Relaxed point defects in Ba2Te3Se3 (Cm)

Each is one defect in a periodic cell, named by the atoms that it adds and removes. Nearby atoms may have rearranged, and its site needn't be the most stable one. Unless it was free, the lattice is the bulk crystal's, which may come from another functional.

One Ba vacancy (Ba11Se18Te18, charge -2), loosely relaxed in r2SCAN:
47
Lattice="0 10.9549 0 -10.8428 0 4.2309 0.0753 0 12.8786" pbc="T T T"
Se -0.068 7.582 2.077
Te -2.136 10.941 2.093
Se -0.132 3.379 2.214
Se -3.328 5.517 2.169
Te -5.42 5.451 3.793
Ba -8.172 8.38 4.209
Ba -2.847 2.885 4.268
Ba -2.778 8.087 4.255
Te -5.436 0.051 4.926
Te -10.736 5.411 4.909
Se -0.058 3.36 6.341
Te -7.58 5.45 6.289
Se -5.424 8.845 6.343
Se -0.009 7.61 6.36
Se -8.701 10.912 6.424
Te -2.133 10.953 6.387
Se -5.397 2.099 6.481
Se -3.292 5.501 6.464
Te -10.741 10.901 8.045
Te -5.385 5.497 8.086
Ba -8.185 2.583 8.351
Ba -8.139 8.361 8.504
Ba -2.728 2.886 8.554
Ba -2.696 8.057 8.557
Te -10.81 5.477 9.106
Te -5.338 0.008 9.154
Se -5.42 2.119 10.641
Se -0.049 3.366 10.581
Te -7.554 5.424 10.629
Se -5.419 8.829 10.625
Se -8.654 0.03 10.736
Se 0.012 7.583 10.666
Te -2.075 10.914 10.666
Se -3.248 5.492 10.79
Te -10.735 10.925 12.35
Te -5.352 5.482 12.411
Ba -2.643 8.075 12.84
Ba -8.113 8.371 12.8
Ba -2.645 2.912 12.855
Ba -8.102 2.556 12.988
Te -5.261 0.011 13.434
Te -10.77 5.479 13.379
Se -5.322 2.126 14.881
Te -7.537 5.487 14.905
Se -5.389 8.857 14.926
Se -8.636 10.915 14.981
Te -10.658 0.079 16.613

One Ba vacancy (Ba11Se18Te18, charge -1, atomic moments summing to 0.6 μB), relaxed in r2SCAN:
47
Lattice="0 10.9549 0 -10.8428 0 4.2309 0.0753 0 12.8786" pbc="T T T"
Te -2.124 0.009 2.102
Se -0.062 7.558 2.077
Se -0.116 3.376 2.217
Se -3.351 5.534 2.156
Te -5.428 5.466 3.796
Ba -8.217 8.334 4.201
Ba -2.821 2.928 4.268
Ba -2.77 8.073 4.251
Te -5.49 0.082 4.905
Te -10.732 5.397 4.904
Se -0.045 3.369 6.33
Te -7.576 5.421 6.292
Se -0.013 7.607 6.348
Se -5.451 8.887 6.305
Te -2.113 0.011 6.4
Se -8.717 10.848 6.436
Se -5.364 2.106 6.458
Se -3.303 5.524 6.466
Te -5.389 5.496 8.095
Te -10.749 10.91 8.066
Ba -8.178 2.567 8.351
Ba -8.138 8.32 8.527
Ba -2.706 2.92 8.568
Ba -2.693 8.058 8.557
Te -10.807 5.477 9.09
Te -5.342 0.005 9.162
Se -5.404 2.118 10.638
Se -0.025 3.379 10.581
Te -7.555 5.416 10.637
Se -5.416 8.828 10.625
Se -8.651 0.017 10.746
Se -0.005 7.579 10.651
Te -2.079 10.952 10.676
Se -3.257 5.504 10.799
Te -5.352 5.485 12.416
Te -10.718 10.945 12.364
Ba -2.63 8.062 12.841
Ba -8.129 8.338 12.792
Ba -2.625 2.931 12.864
Ba -8.09 2.553 12.996
Te -5.263 0.014 13.428
Te -10.778 5.48 13.362
Se -5.294 2.126 14.87
Te -7.549 5.47 14.921
Se -5.406 8.885 14.932
Se -8.66 10.877 14.967
Te -10.658 0.063 16.622

One Te vacancy (Ba12Se18Te17, charge +2), loosely relaxed in r2SCAN:
47
Lattice="0 10.9549 0 -10.8428 0 4.2309 0.0753 0 12.8786" pbc="T T T"
Te -2.11 0.015 1.972
Se -0.061 3.362 2.121
Se -0.04 7.581 2.118
Se -3.346 5.484 2.161
Te -5.408 5.47 3.812
Ba -8.243 2.654 4.221
Ba -2.817 2.981 4.221
Ba -2.784 7.974 4.221
Ba -8.244 8.31 4.216
Te -5.355 -0.001 4.903
Te -10.83 5.466 4.871
Te 0.001 5.471 4.929
Te -7.583 5.478 6.323
Se -8.614 0.007 6.436
Se -5.284 2.096 6.402
Se -0.071 3.31 6.368
Se -0.052 7.643 6.378
Se -5.275 8.865 6.397
Se -3.29 5.486 6.461
Te -10.713 10.939 7.966
Te -5.371 5.473 8.063
Ba -8.098 2.62 8.522
Ba -8.086 8.335 8.519
Ba -2.702 3.016 8.614
Ba -2.677 7.934 8.613
Te -5.272 0.002 9.196
Te -2.199 0.009 10.642
Se -5.384 2.136 10.643
Te -7.585 5.475 10.59
Se -5.385 8.822 10.632
Se -0.001 3.357 10.688
Se 0.022 7.587 10.697
Se -8.572 0.008 10.826
Se -3.274 5.48 10.778
Te -5.376 5.476 12.364
Te -10.536 10.943 12.523
Te -0.062 10.936 12.484
Ba -8.025 2.698 12.765
Ba -2.72 2.932 12.845
Ba -2.696 8.016 12.837
Ba -8.023 8.253 12.763
Te -10.746 5.47 13.46
Te -5.29 10.95 13.479
Se -8.963 10.951 14.612
Te -7.541 5.473 14.948
Se -5.441 2.087 14.974
Se -5.437 8.862 14.966

One Te vacancy (Ba12Se18Te17, charge -2), loosely relaxed in r2SCAN:
47
Lattice="0 10.9549 0 -10.8428 0 4.2309 0.0753 0 12.8786" pbc="T T T"
Te -0.001 10.949 0.028
Se -0.063 3.331 2.074
Se -0.063 7.609 2.069
Se -3.302 5.48 2.161
Te -1.921 10.936 2.21
Te -5.379 5.457 3.785
Ba -8.126 2.446 4.227
Ba -2.733 2.859 4.236
Ba -2.72 8.089 4.243
Ba -8.158 8.507 4.223
Te -5.291 0 4.823
Te -10.767 5.468 4.875
Se -8.77 0.011 6.343
Se -5.407 2.113 6.313
Se -0.039 3.34 6.287
Te -7.578 5.483 6.344
Se -0.026 7.634 6.296
Se -5.423 8.846 6.3
Te -2.093 10.95 6.402
Se -3.256 5.482 6.489
Te -5.348 5.462 8.099
Te 0.032 10.943 8.247
Ba -8.221 2.429 8.482
Ba -8.24 8.539 8.477
Ba -2.716 2.839 8.558
Ba -2.72 8.117 8.56
Te -5.407 0.004 9.112
Te -10.783 5.483 9.086
Se -5.447 2.115 10.601
Se 0.002 3.329 10.64
Te -7.554 5.483 10.61
Se -5.471 8.846 10.585
Se -8.767 0.012 10.726
Se 0.007 7.613 10.651
Te -2.032 10.943 10.728
Se -3.226 5.481 10.794
Te -5.329 5.455 12.368
Ba -8.12 2.473 12.835
Ba -8.134 8.485 12.829
Ba -2.684 2.766 12.871
Ba -2.69 8.176 12.873
Te -5.394 -0.001 13.373
Te -10.743 5.475 13.462
Se -5.355 2.094 14.883
Te -7.538 5.481 14.924
Se -5.375 8.863 14.878
Se -8.686 0.008 15.036

One Te vacancy (Ba12Se18Te17, charge -4), loosely relaxed in r2SCAN:
47
Lattice="0 10.9549 0 -10.8428 0 4.2309 0.0753 0 12.8786" pbc="T T T"
Te -2.092 0.003 1.813
Se -0.037 3.315 1.922
Se -0.013 7.635 1.963
Se -3.19 5.49 2.264
Te -5.353 5.466 3.785
Ba -7.873 2.498 4.235
Ba -2.543 2.888 4.202
Ba -2.527 8.07 4.214
Ba -7.882 8.455 4.228
Te -0.586 10.949 4.181
Te -5.037 10.951 4.73
Te -10.753 5.482 4.781
Te -0.1 5.465 5.604
Se -8.464 -0.001 6.192
Se -5.087 2.093 6.255
Se -5.096 8.867 6.253
Se -0.161 2.852 6.419
Te -7.571 5.478 6.364
Se -0.136 8.069 6.425
Se -2.91 5.477 6.502
Te -5.312 5.458 8.014
Te -0.432 10.938 8.423
Ba -8.535 2.363 8.519
Ba -8.504 8.579 8.514
Ba -2.66 2.82 8.561
Ba -2.642 8.113 8.562
Te -5.39 0.001 9.096
Se -5.506 2.127 10.583
Se -3.234 5.481 10.644
Se -5.502 8.836 10.573
Se 0.007 3.366 10.75
Te -8.056 5.47 10.682
Se -8.83 10.949 10.705
Se 0.04 7.608 10.779
Te -2.002 10.947 10.821
Te -5.385 5.466 12.203
Ba -8.376 2.361 12.78
Ba -2.764 3.04 12.817
Ba -2.727 7.921 12.825
Ba -8.367 8.591 12.78
Te -5.364 0.01 13.275
Te -10.701 5.489 13.535
Se -5.339 2.118 14.801
Te -7.468 5.489 14.843
Se -5.344 8.85 14.773
Se -8.457 0.01 15.145
Te -10.451 10.946 16.974

One Te vacancy (Ba12Se18Te17, charge +1, atomic moments summing to 0.6 μB), loosely relaxed in r2SCAN:
47
Lattice="0 10.9549 0 -10.8428 0 4.2309 0.0753 0 12.8786" pbc="T T T"
Te -2.16 0.007 2.095
Se -0.043 3.347 2.087
Se -0.023 7.601 2.089
Se -3.313 5.486 2.17
Te -5.399 5.451 3.793
Ba -8.152 2.589 4.23
Ba -2.784 2.958 4.225
Ba -2.752 8.009 4.222
Ba -8.153 8.367 4.228
Te -10.802 5.471 4.865
Te 0.01 5.471 4.918
Te -5.309 10.951 4.916
Te -7.575 5.489 6.341
Se -5.278 2.092 6.413
Se -0.097 3.311 6.357
Se -0.074 7.646 6.365
Se -5.273 8.862 6.407
Se -8.643 0.004 6.456
Se -3.294 5.486 6.484
Te -0.203 10.928 7.76
Te -10.755 10.941 7.978
Te -5.368 5.459 8.1
Ba -8.15 2.628 8.539
Ba -8.131 8.319 8.537
Ba -2.678 2.994 8.599
Ba -2.651 7.955 8.596
Te -5.315 0.002 9.176
Te -2.07 0.025 10.561
Se -5.405 8.852 10.648
Se -5.405 2.107 10.654
Se 0.013 3.345 10.681
Te -7.589 5.471 10.667
Se 0.034 7.597 10.697
Se -8.737 0.001 10.758
Se -3.261 5.484 10.79
Te -5.357 5.468 12.404
Ba -8.154 2.527 12.836
Ba -2.681 8.065 12.845
Ba -8.159 8.423 12.836
Ba -2.697 2.894 12.852
Te -10.737 5.471 13.469
Te -5.341 10.951 13.466
Te -7.53 5.492 14.912
Se -5.392 8.84 14.94
Se -5.384 2.11 14.95
Se -8.621 0.005 15.054
Te -10.715 10.94 16.577

One Te vacancy (Ba12Se18Te17, charge -1, atomic moments summing to 0.6 μB), loosely relaxed in r2SCAN:
47
Lattice="0 10.9549 0 -10.8428 0 4.2309 0.0753 0 12.8786" pbc="T T T"
Se -0.055 3.328 2.056
Se -0.056 7.606 2.054
Te -1.963 10.948 2.075
Se -3.302 5.479 2.172
Te -5.389 5.474 3.8
Ba -8.148 2.477 4.272
Ba -2.744 2.876 4.251
Ba -2.739 8.07 4.256
Ba -8.18 8.481 4.268
Te -10.779 5.468 4.863
Te -5.312 10.953 4.877
Se -0.034 3.343 6.292
Te -7.57 5.472 6.337
Se -0.025 7.634 6.296
Se -5.444 8.842 6.343
Te -2.086 10.95 6.338
Se -8.928 0.011 6.381
Se -5.429 2.115 6.351
Se -3.261 5.48 6.478
Te -5.352 5.465 8.092
Te 0.038 10.945 8.174
Ba -8.206 2.437 8.483
Ba -2.729 2.834 8.545
Ba -2.736 8.119 8.547
Ba -8.218 8.528 8.482
Te -10.762 5.483 9.089
Te -5.365 0.001 9.162
Se -5.444 2.113 10.637
Se -0.002 3.348 10.638
Te -7.558 5.479 10.597
Se 0.004 7.602 10.648
Se -5.464 8.84 10.622
Te -2.092 10.949 10.684
Se -8.718 0.013 10.768
Se -3.25 5.48 10.765
Te -5.346 5.466 12.365
Te 0.073 10.938 12.623
Ba -8.134 2.544 12.829
Ba -2.664 2.872 12.84
Ba -2.661 8.075 12.842
Ba -8.145 8.42 12.826
Te -10.745 5.477 13.435
Te -5.2 10.95 13.559
Te -7.534 5.467 14.926
Se -8.626 0.006 15.019
Se -5.338 2.137 14.97
Se -5.356 8.817 14.966

One Te vacancy (Ba12Se18Te17, charge -3, atomic moments summing to 0.6 μB), relaxed in r2SCAN:
47
Lattice="0 10.9549 0 -10.8428 0 4.2309 0.0753 0 12.8786" pbc="T T T"
Te -2.077 10.95 1.898
Se -0.033 3.319 1.96
Se -0.014 7.636 1.98
Se -3.217 5.49 2.232
Te -5.368 5.467 3.758
Ba -7.892 2.492 4.227
Ba -2.575 2.903 4.225
Ba -2.56 8.064 4.227
Ba -7.905 8.459 4.219
Te -0.579 10.953 4.278
Te -5.058 10.951 4.738
Te -10.738 5.481 4.809
Se -8.511 0 6.177
Se -5.12 2.076 6.273
Se -5.134 8.876 6.267
Te -7.559 5.476 6.353
Se -0.128 3.018 6.47
Se -3.187 5.48 6.504
Se -0.117 7.921 6.476
Te -5.328 5.456 8.068
Te -0.399 10.942 8.344
Ba -8.491 2.345 8.504
Ba -8.475 8.612 8.499
Ba -2.677 2.822 8.591
Ba -2.673 8.11 8.586
Te -5.397 -0.001 9.067
Te -10.805 5.472 9.567
Se -5.502 2.105 10.571
Te -7.787 5.479 10.623
Se -5.51 8.852 10.561
Se -8.872 0.003 10.707
Se 0.015 3.365 10.722
Se -3.242 5.477 10.692
Se 0.03 7.589 10.731
Te -2.005 10.941 10.771
Te -5.376 5.461 12.277
Ba -8.322 2.368 12.802
Ba -2.715 2.978 12.83
Ba -2.69 7.977 12.831
Ba -8.337 8.593 12.798
Te -5.368 0.007 13.293
Te -10.736 5.473 13.484
Se -5.33 2.116 14.81
Te -7.489 5.483 14.842
Se -5.341 8.847 14.785
Se -8.481 0.01 15.141
Te -10.48 10.95 16.973

One Se vacancy (Ba12Se17Te18, charge +2), relaxed in r2SCAN:
47
Lattice="0 10.9549 0 -10.8428 0 4.2309 0.0753 0 12.8786" pbc="T T T"
Te -2.104 0.007 2.033
Se -0.011 3.363 2.068
Se -0.005 7.591 2.135
Se -3.296 5.506 2.171
Se -5.467 9.057 2.358
Te -5.348 5.365 3.83
Ba -8.321 2.56 4.124
Ba -2.548 2.916 4.164
Ba -8.317 8.311 4.231
Ba -2.673 7.984 4.291
Te -5.427 10.617 4.473
Te -10.801 5.498 4.867
Se -5.488 8.73 6.173
Te -2.273 0.04 6.342
Te -7.513 5.334 6.343
Se -0.012 3.389 6.386
Se -0.002 7.63 6.399
Se -8.607 0.067 6.474
Se -3.266 5.359 6.479
Te -10.748 0.031 8.03
Te -0.031 0.037 8.101
Te -5.327 5.369 8.134
Ba -2.703 8.004 8.531
Ba -8.129 8.357 8.496
Ba -8.292 2.646 8.608
Ba -2.521 2.961 8.643
Te -10.756 5.519 9.161
Te -5.3 0.039 9.282
Se -5.46 8.837 10.637
Se -8.768 0.037 10.719
Se 0.03 3.397 10.701
Te -7.511 5.513 10.659
Se 0.002 7.627 10.656
Te -2.142 10.952 10.653
Se -3.249 5.509 10.783
Se -5.418 2.044 10.925
Te -5.312 5.542 12.436
Ba -8.191 2.616 12.83
Ba -2.57 8.063 12.83
Ba -8.229 8.413 12.779
Ba -2.649 2.945 12.87
Te -5.349 0.174 13.311
Te -10.745 5.506 13.444
Se -5.398 2.166 14.918
Te -7.472 5.532 14.938
Se -8.71 10.941 14.948
Te -10.75 10.947 16.625

One Se vacancy (Ba12Se17Te18, charge +4, atomic moments summing to 1.2 μB), relaxed in r2SCAN:
47
Lattice="0 10.9549 0 -10.8428 0 4.2309 0.0753 0 12.8786" pbc="T T T"
Te -2.106 0.048 2.041
Se -0.01 7.596 2.133
Se -3.313 5.523 2.195
Se -5.46 9.076 2.348
Te -5.346 5.374 3.855
Ba -8.318 2.538 4.133
Ba -2.517 2.923 4.182
Ba -2.633 8.02 4.302
Ba -8.305 8.329 4.25
Te -5.437 10.629 4.452
Te -10.788 5.51 4.866
Se -5.479 8.757 6.161
Se -10.829 3.386 6.295
Te -7.489 5.3 6.339
Te -2.29 0.045 6.366
Se 0.005 3.404 6.383
Se 0.02 7.621 6.401
Se -8.638 0.052 6.488
Se -3.298 5.364 6.467
Te -10.761 0.039 8.051
Te -0.043 0.027 8.108
Te -5.331 5.353 8.14
Ba -2.67 8.013 8.533
Ba -8.154 8.345 8.496
Ba -8.293 2.632 8.605
Ba -2.504 2.965 8.635
Te -10.753 5.524 9.156
Te -5.328 0.022 9.251
Se -5.454 8.839 10.602
Se -8.808 0.024 10.706
Te -2.119 0.019 10.666
Se 0.029 3.402 10.706
Te -7.468 5.489 10.667
Se 0.027 7.611 10.661
Se -3.259 5.516 10.785
Se -5.437 1.98 10.926
Te -5.292 5.584 12.449
Ba -8.259 2.601 12.82
Ba -2.545 8.067 12.843
Ba -8.237 8.393 12.783
Ba -2.622 2.967 12.863
Te -5.382 0.159 13.27
Te -10.753 5.5 13.445
Se -5.43 2.147 14.845
Te -7.44 5.499 14.959
Se -8.735 10.931 14.955
Te -10.766 10.949 16.639

One Se vacancy (Ba12Se17Te18, charge +3, atomic moments summing to 0.6 μB), relaxed in r2SCAN:
47
Lattice="0 10.9549 0 -10.8428 0 4.2309 0.0753 0 12.8786" pbc="T T T"
Te -2.097 0.016 2.035
Se 0.009 3.378 2.054
Se -0.019 7.592 2.13
Se -3.305 5.497 2.183
Se -5.471 9.056 2.332
Te -5.351 5.35 3.842
Ba -8.309 2.577 4.141
Ba -2.533 2.904 4.169
Ba -8.317 8.323 4.231
Ba -2.681 7.989 4.293
Te -5.427 10.615 4.45
Te -10.788 5.51 4.858
Se -5.494 8.738 6.153
Te -7.491 5.326 6.336
Te -2.284 0.043 6.359
Se 0.006 3.399 6.375
Se -0.005 7.633 6.392
Se -8.615 0.077 6.491
Se -3.272 5.371 6.484
Te -10.751 0.006 8.047
Te -0.031 0.023 8.098
Te -5.325 5.325 8.14
Ba -2.691 8.012 8.537
Ba -8.147 8.367 8.49
Ba -8.289 2.668 8.606
Ba -2.511 2.955 8.624
Te -10.743 5.53 9.152
Te -5.312 0.026 9.291
Te -2.136 0.002 10.644
Se -5.47 8.836 10.639
Se -8.774 0.062 10.722
Se 0.032 3.402 10.698
Te -7.481 5.523 10.654
Se -0.008 7.624 10.662
Se -3.253 5.509 10.781
Se -5.449 2.006 10.946
Te -5.304 5.524 12.443
Ba -8.212 2.642 12.846
Ba -8.251 8.401 12.782
Ba -2.652 2.946 12.854
Ba -2.576 8.063 12.854
Te -5.351 0.167 13.299
Te -10.716 5.512 13.444
Se -8.721 0.006 14.948
Se -5.39 2.146 14.906
Te -7.459 5.535 14.947
Te -10.764 10.928 16.628

One interstitial Ba atom (Ba13Se18Te18, charge +2), loosely relaxed in r2SCAN:
49
Lattice="0 10.9549 0 -10.8428 0 4.2309 0.0753 0 12.8786" pbc="T T T"
Te 0.003 5.81 0.394
Te -2.195 0.159 1.996
Se -0.059 7.834 2.037
Se -3.343 5.618 2.112
Se -0.041 3.891 2.354
Te 0.019 0.146 3.698
Te -5.376 5.642 3.761
Ba -7.89 2.746 4.227
Ba -2.751 3.04 4.162
Ba -2.706 8.234 4.185
Ba -8.082 8.437 4.237
Te -0.07 5.68 4.587
Te -5.363 0.133 4.835
Se -0.117 3.57 6.207
Te -2.21 0.189 6.26
Se -5.451 2.244 6.32
Te -7.53 5.63 6.287
Se -0.115 7.903 6.311
Se -5.536 8.986 6.298
Se -8.758 0.16 6.356
Se -3.272 5.636 6.572
Te 0.002 0.194 7.975
Te -5.37 5.62 8.137
Ba -8.263 2.792 8.446
Ba -3.123 8.479 8.425
Ba -3.038 2.805 8.453
Ba -0.377 5.8 8.519
Ba -8.336 8.491 8.476
Te -5.564 0.129 9.135
Se -3.331 5.652 10.536
Te -2.3 0.048 10.609
Se -8.782 0.2 10.63
Se -5.55 2.279 10.567
Se -5.604 8.993 10.619
Te 0.032 3.414 10.697
Te -7.792 5.649 10.792
Te 0.029 10.546 12.05
Te -5.494 5.673 12.426
Ba -8.028 2.575 12.738
Ba -3.092 3.1 12.723
Ba -2.793 8.085 12.789
Ba -8.18 8.701 12.778
Se -0.086 2.093 12.878
Te -5.377 0.097 13.42
Te -7.425 5.621 14.754
Se -5.445 2.223 14.891
Se -5.418 8.973 14.895
Se -8.642 0.107 15.02
Se -10.716 7.788 15.186

One interstitial Ba atom (Ba13Se18Te18, charge +3, atomic moments summing to 0.6 μB), loosely relaxed in r2SCAN:
49
Lattice="0 10.9549 0 -10.8428 0 4.2309 0.0753 0 12.8786" pbc="T T T"
Te -2.171 0.194 1.982
Se -0.057 7.819 2.04
Se -3.354 5.629 2.113
Se -0.031 3.872 2.287
Te -5.39 5.642 3.764
Ba -7.923 2.713 4.232
Ba -2.776 3.051 4.158
Ba -2.741 8.244 4.176
Ba -8.024 8.424 4.248
Te -0.049 5.693 4.636
Te -10.824 5.847 4.603
Te -5.354 0.142 4.847
Te -2.232 0.188 6.241
Se -0.126 3.57 6.22
Se -8.749 0.145 6.349
Se -5.462 2.253 6.323
Te -7.53 5.634 6.3
Se -0.109 7.92 6.302
Se -5.524 8.992 6.305
Se -3.278 5.645 6.561
Te -10.809 0.137 7.919
Te -0.011 0.083 7.938
Te -5.37 5.625 8.138
Ba -3.058 2.81 8.447
Ba -3.142 8.475 8.426
Ba -8.256 2.77 8.452
Ba -0.407 5.794 8.54
Ba -8.283 8.487 8.465
Te -5.548 0.133 9.132
Se -3.318 5.671 10.534
Te -2.288 0.051 10.614
Se -8.77 0.172 10.636
Se -5.571 2.283 10.554
Se -5.573 8.997 10.618
Te -7.797 5.643 10.781
Te 0.051 10.496 12.033
Te -5.512 5.702 12.422
Ba -8.027 2.557 12.745
Ba -3.169 3.129 12.7
Ba -2.836 8.1 12.794
Ba -8.071 8.668 12.786
Se -0.199 2.142 12.928
Te -5.37 0.112 13.435
Te -7.438 5.613 14.748
Se -5.458 2.229 14.906
Te -10.759 3.366 14.923
Se -5.395 8.986 14.91
Se -8.634 0.095 15.026
Se -10.712 7.873 15.213

One interstitial Te atom (Ba12Se18Te19, charge +2), loosely relaxed in r2SCAN:
49
Lattice="0 10.9549 0 -10.8428 0 4.2309 0.0753 0 12.8786" pbc="T T T"
Te -2.279 0.074 1.831
Se 0.006 3.408 2.119
Se -3.363 5.395 2.13
Se -0.088 7.561 2.061
Te -5.466 5.352 3.799
Ba -3.203 7.943 4.061
Ba -8.128 2.608 4.207
Ba -2.788 2.933 4.25
Ba -8.279 8.32 4.212
Te -10.776 5.498 4.702
Te -5.353 0.02 4.846
Te -0.206 9.195 4.805
Se 0.033 3.24 6.298
Te -7.562 5.48 6.317
Se -5.449 8.841 6.291
Se -8.564 0.057 6.39
Se -5.212 2.053 6.413
Se -3.285 5.471 6.433
Te -1.838 10.736 6.432
Se 0.014 7.255 6.776
Te -10.772 0.634 7.521
Te -5.347 5.42 8.076
Ba -7.89 2.634 8.564
Ba -2.578 3.014 8.609
Ba -2.766 7.971 8.559
Ba -7.716 8.396 8.554
Te -10.78 5.336 9.098
Te -5.191 0.021 9.22
Te -2.033 10.93 10.538
Te -7.515 5.497 10.609
Se 0.019 7.566 10.605
Se -5.274 2.147 10.657
Se -3.261 5.477 10.731
Se -5.291 8.873 10.715
Se -8.518 0.077 10.844
Te -5.326 5.456 12.389
Te -10.506 0.084 12.555
Ba -7.986 2.67 12.812
Ba -2.638 2.966 12.812
Ba -2.612 7.97 12.789
Ba -8.058 8.358 12.79
Te -5.236 0.009 13.517
Te -10.72 5.387 13.474
Te -7.541 5.489 14.888
Se -5.495 8.812 14.889
Se -8.595 0.009 14.981
Se -5.363 2.116 14.982
Se -10.759 3.308 15.052
Te -10.694 10.942 16.548

One interstitial Te atom (Ba12Se18Te19, charge +4), loosely relaxed in r2SCAN:
49
Lattice="0 10.9549 0 -10.8428 0 4.2309 0.0753 0 12.8786" pbc="T T T"
Se -0.095 3.367 2.094
Te -2.144 10.894 2.21
Se -3.298 5.383 2.3
Se -0.049 7.575 2.261
Se -5.414 8.564 2.375
Te -5.371 5.421 3.881
Ba -8.382 2.602 4.174
Te -5.459 10.88 4.197
Ba -2.534 2.916 4.327
Ba -8.232 8.317 4.281
Te -10.814 10.885 4.321
Te -0.183 10.89 4.283
Ba -2.739 7.965 4.421
Te -10.783 5.527 4.953
Se -5.479 2.261 5.58
Se -8.883 0.015 6.201
Se -5.537 9.037 6.319
Te -2.089 0.02 6.434
Te -7.591 5.429 6.482
Se -0.002 7.633 6.547
Se -3.355 5.388 6.666
Te -5.52 0.524 7.622
Te -5.425 5.368 8.261
Ba -8.553 2.599 8.422
Ba -8.292 8.41 8.543
Ba -2.283 2.943 8.611
Ba -2.602 7.984 8.701
Te -0.049 10.925 8.847
Se -5.421 2.937 9.23
Te -10.766 5.562 9.266
Te -5.774 0.093 10.572
Se -10.798 3.4 10.682
Se -5.451 8.564 10.692
Te -2.199 10.932 10.664
Se -8.366 0.095 10.753
Se 0.04 3.426 10.815
Te -7.589 5.51 10.757
Se 0.027 7.606 10.843
Se -3.259 5.446 10.866
Te -5.351 5.387 12.498
Ba -8.237 2.67 12.921
Ba -2.595 2.929 12.942
Ba -8.104 8.285 12.949
Ba -2.634 7.88 13
Te -5.241 10.588 13.545
Te -10.695 5.541 13.58
Se -5.381 1.835 14.907
Te -7.494 5.425 15.026
Se -8.838 10.93 15.02

One interstitial Te atom (Ba12Se18Te19, charge +6), relaxed in r2SCAN:
49
Lattice="0 10.9549 0 -10.8428 0 4.2309 0.0753 0 12.8786" pbc="T T T"
Se -0.055 7.567 2.103
Se -5.45 8.957 2.132
Te -2.108 0.054 2.23
Se -0.077 3.373 2.251
Se -3.309 5.554 2.282
Te -5.366 5.503 3.857
Ba -8.353 8.34 4.193
Te -10.8 0.035 4.315
Te -0.18 0.034 4.335
Te -5.448 0.08 4.289
Ba -8.282 2.612 4.26
Ba -2.488 8.019 4.34
Ba -2.73 2.965 4.406
Te -10.743 5.414 4.951
Se -5.457 8.771 5.681
Se -8.891 10.95 6.181
Se -5.563 1.898 6.29
Se -0.063 3.325 6.517
Te -7.568 5.543 6.454
Te -2.104 10.946 6.458
Se -3.346 5.612 6.64
Te -5.474 10.437 7.726
Te -5.405 5.649 8.215
Ba -8.537 8.377 8.398
Ba -8.368 2.592 8.497
Ba -2.256 8.025 8.634
Ba -2.615 2.986 8.681
Te -0.09 0.021 8.868
Te -10.772 5.4 9.267
Se -5.407 8.064 9.259
Te -2.248 0.01 10.692
Te -5.893 0.104 10.653
Se -5.548 2.554 10.713
Se -10.746 7.551 10.699
Se -0.006 3.338 10.825
Te -7.563 5.511 10.755
Se -8.437 10.913 10.753
Se -3.264 5.528 10.872
Te -5.349 5.539 12.483
Ba -8.297 2.687 12.887
Ba -2.456 7.989 12.928
Ba -8.277 8.282 12.916
Ba -2.555 3.071 12.968
Te -10.715 5.396 13.563
Te -4.942 0.12 13.668
Se -5.462 2.247 14.929
Se -8.851 0.014 15.004
Te -7.464 5.485 15.002
Se -10.744 7.501 15.049

One interstitial Te atom (Ba12Se18Te19, charge -2), loosely relaxed in r2SCAN:
49
Lattice="0 10.9549 0 -10.8428 0 4.2309 0.0753 0 12.8786" pbc="T T T"
Te -2.234 10.914 1.935
Se -0.051 3.307 2.069
Se -0.025 7.553 2.122
Se -3.298 5.472 2.29
Se -5.492 8.48 2.368
Te -5.41 5.445 3.929
Ba -8.095 2.603 4.163
Ba -2.898 2.782 4.153
Ba -2.766 8.052 4.276
Ba -8.191 8.338 4.269
Te -5.413 10.651 4.772
Te -10.766 5.427 4.864
Se -5.437 1.96 6.192
Se -8.829 10.941 6.271
Te -1.987 10.917 6.33
Se 0.006 3.321 6.36
Te -7.565 5.408 6.377
Se -3.248 5.385 6.41
Se 0.024 7.567 6.409
Se -5.394 8.679 6.543
Te -5.31 5.393 8.057
Te -10.813 10.925 8.152
Ba -8.183 2.411 8.45
Ba -2.735 2.85 8.459
Ba -2.702 7.976 8.515
Ba -8.221 8.486 8.504
Te -5.421 10.899 8.823
Te -10.762 5.451 9.159
Se -5.442 2.134 10.276
Se -5.475 8.744 10.298
Te -1.934 10.913 10.361
Te -7.559 5.503 10.514
Se 0.012 3.348 10.622
Se -3.242 5.485 10.696
Se 0.057 7.598 10.68
Se -8.417 0.005 10.852
Te -5.355 5.531 12.288
Te -10.578 10.915 12.338
Te 0.019 10.919 12.441
Te -4.044 10.884 12.609
Ba -8.004 2.666 12.746
Ba -2.661 3.024 12.832
Ba -2.585 7.871 12.929
Ba -7.779 8.427 12.856
Te -10.703 5.483 13.418
Te -5.81 0.166 14.649
Se -5.414 2.733 14.711
Te -7.539 5.534 14.987
Se -8.647 0.025 15.061
